Relaxed point defects in CuZnBr3 (C222)

Each is one defect in a periodic cell, named by the atoms that it adds and removes. Nearby atoms may have rearranged, and its site needn't be the most stable one. Unless it was free, the lattice is the bulk crystal's, which may come from another functional.

Se in place of one Br atom (Br29Cu10SeZn10, charge -1), loosely relaxed in r2SCAN+rVV10:
50
Lattice="-8.1566 -2.77 -5.6548 8.1566 -2.77 -5.6548 0 -11.0802 5.6548" pbc="T T T"
Zn 2.562 -5.389 -8.65
Cu -0.001 -8.245 -8.49
Zn -2.694 -5.53 -8.496
Br 1.455 -6.962 -7.057
Br -1.398 -9.663 -7.043
Br -4.068 -6.92 -7.05
Br 4.09 -4.233 -7.026
Br -1.415 -4.097 -7.033
Cu -0.001 -5.573 -5.725
Cu -0.022 -11.1 -5.629
Cu 0.114 -16.474 -5.433
Se 1.579 -15.014 -4.475
Br -4.084 -9.669 -4.279
Br 1.421 -9.674 -4.269
Br -1.394 -6.967 -4.276
Br -6.757 -6.871 -4.29
Br 4.081 -6.944 -4.274
Br -4.085 -4.194 -4.275
Br 6.728 -4.196 -4.31
Br 1.396 -4.149 -4.291
Br -1.405 -12.502 -4.236
Cu 0.147 -14.096 -2.956
Cu -0.012 -2.757 -2.861
Zn -2.726 -11.075 -2.842
Zn 2.702 -11.136 -2.805
Zn -5.461 -8.296 -2.833
Cu 0.005 -8.325 -2.823
Zn 5.429 -8.322 -2.817
Zn -2.754 -5.537 -2.846
Zn 2.737 -5.537 -2.836
Br -4.069 -12.452 -1.401
Br 1.376 -12.519 -1.364
Br 6.734 -12.494 -1.373
Br -6.758 -9.712 -1.391
Br -1.415 -9.652 -1.366
Br 4.072 -9.705 -1.378
Br -4.07 -6.952 -1.379
Br 1.426 -6.967 -1.375
Br -1.397 -4.144 -1.392
Br 1.354 -1.422 -1.383
Cu 0.001 -11.087 0.015
Cu 0.008 -5.544 0
Br -1.448 -12.511 1.349
Br 4.062 -12.465 1.396
Br 1.408 -9.654 1.39
Br -3.999 -9.625 1.402
Br -1.394 -6.96 1.388
Zn -2.777 -11.128 2.861
Zn 2.704 -11.094 2.867
Cu -0.029 -8.349 2.874

Se in place of one Br atom (Br29Cu10SeZn10, charge +1), relaxed in r2SCAN+rVV10:
50
Lattice="-8.1566 -2.77 -5.6548 8.1566 -2.77 -5.6548 0 -11.0802 5.6548" pbc="T T T"
Zn 2.679 -5.432 -8.61
Zn -2.724 -5.509 -8.49
Cu 0.011 -8.28 -8.435
Br -1.409 -9.649 -7.029
Br -4.05 -6.896 -7.035
Br 1.447 -6.933 -7.044
Br 4.1 -4.197 -7.034
Br -1.38 -4.083 -7.032
Cu 0.015 -5.558 -5.666
Cu 0.043 -16.507 -5.649
Cu -0.003 -11.075 -5.639
Se 1.436 -15.155 -4.414
Br -4.069 -9.676 -4.287
Br 1.421 -9.636 -4.296
Br -1.388 -6.954 -4.279
Br -6.759 -6.879 -4.269
Br 4.112 -6.898 -4.286
Br -4.053 -4.177 -4.281
Br 1.408 -4.123 -4.26
Br 6.825 -4.129 -4.278
Br -1.383 -12.487 -4.241
Cu 0.176 -14.043 -2.901
Zn -2.726 -11.066 -2.838
Zn 2.727 -11.09 -2.846
Zn -5.398 -8.293 -2.829
Cu 0.017 -8.304 -2.821
Zn 5.419 -8.306 -2.828
Zn -2.741 -5.536 -2.826
Zn 2.773 -5.534 -2.82
Cu 0.006 -2.755 -2.829
Br 1.358 -12.489 -1.394
Br -4.062 -12.446 -1.386
Br 6.697 -12.426 -1.425
Br -6.752 -9.707 -1.388
Br 4.07 -9.702 -1.396
Br -1.418 -9.625 -1.371
Br 1.432 -6.957 -1.372
Br -4.066 -6.922 -1.364
Br -1.392 -4.121 -1.367
Br 1.394 -1.398 -1.387
Cu 0.007 -11.05 0.008
Cu 0.013 -5.551 0.016
Br -4.128 -9.727 1.35
Br -1.407 -12.494 1.359
Br 4.081 -12.462 1.362
Br 1.42 -9.644 1.375
Br -1.42 -6.972 1.375
Zn -2.79 -11.108 2.801
Zn 2.77 -11.067 2.826
Cu 0.012 -8.304 2.848

Se in place of one Br atom (Br29Cu10SeZn10, atomic moments summing to 0.9 μB), relaxed in r2SCAN+rVV10:
50
Lattice="-8.1566 -2.77 -5.6548 8.1566 -2.77 -5.6548 0 -11.0802 5.6548" pbc="T T T"
Zn 2.643 -5.435 -8.601
Zn -2.71 -5.502 -8.479
Cu 0.012 -8.281 -8.446
Br -1.408 -9.656 -7.033
Br -4.048 -6.9 -7.038
Br 1.454 -6.946 -7.034
Br 4.099 -4.2 -7.039
Br -1.386 -4.072 -7.024
Cu 0.012 -5.556 -5.677
Cu 0.047 -16.519 -5.642
Cu -0.004 -11.08 -5.64
Se 1.449 -15.15 -4.426
Br -4.072 -9.671 -4.281
Br 1.426 -9.637 -4.294
Br -1.389 -6.954 -4.277
Br -6.748 -6.877 -4.273
Br 4.105 -6.899 -4.276
Br -4.057 -4.173 -4.269
Br 1.416 -4.119 -4.27
Br 6.801 -4.138 -4.276
Br -1.387 -12.488 -4.238
Cu 0.184 -14.05 -2.907
Zn -2.721 -11.062 -2.84
Zn 2.712 -11.085 -2.844
Zn -5.417 -8.292 -2.822
Cu 0.014 -8.307 -2.824
Zn 5.426 -8.308 -2.828
Zn -2.733 -5.536 -2.83
Zn 2.751 -5.53 -2.816
Cu 0.003 -2.757 -2.838
Br 1.371 -12.49 -1.387
Br -4.059 -12.445 -1.39
Br 6.702 -12.433 -1.426
Br -6.747 -9.711 -1.39
Br 4.074 -9.705 -1.394
Br -1.421 -9.627 -1.372
Br 1.438 -6.958 -1.371
Br -4.061 -6.925 -1.366
Br -1.39 -4.123 -1.375
Br 1.405 -1.408 -1.392
Cu 0 -11.049 0.003
Cu 0.013 -5.55 0.01
Br -1.409 -12.494 1.358
Br 4.084 -12.453 1.376
Br -4.102 -9.699 1.36
Br 1.425 -9.643 1.372
Br -1.419 -6.964 1.374
Zn -2.784 -11.11 2.803
Zn 2.75 -11.057 2.832
Cu 0.005 -8.306 2.838
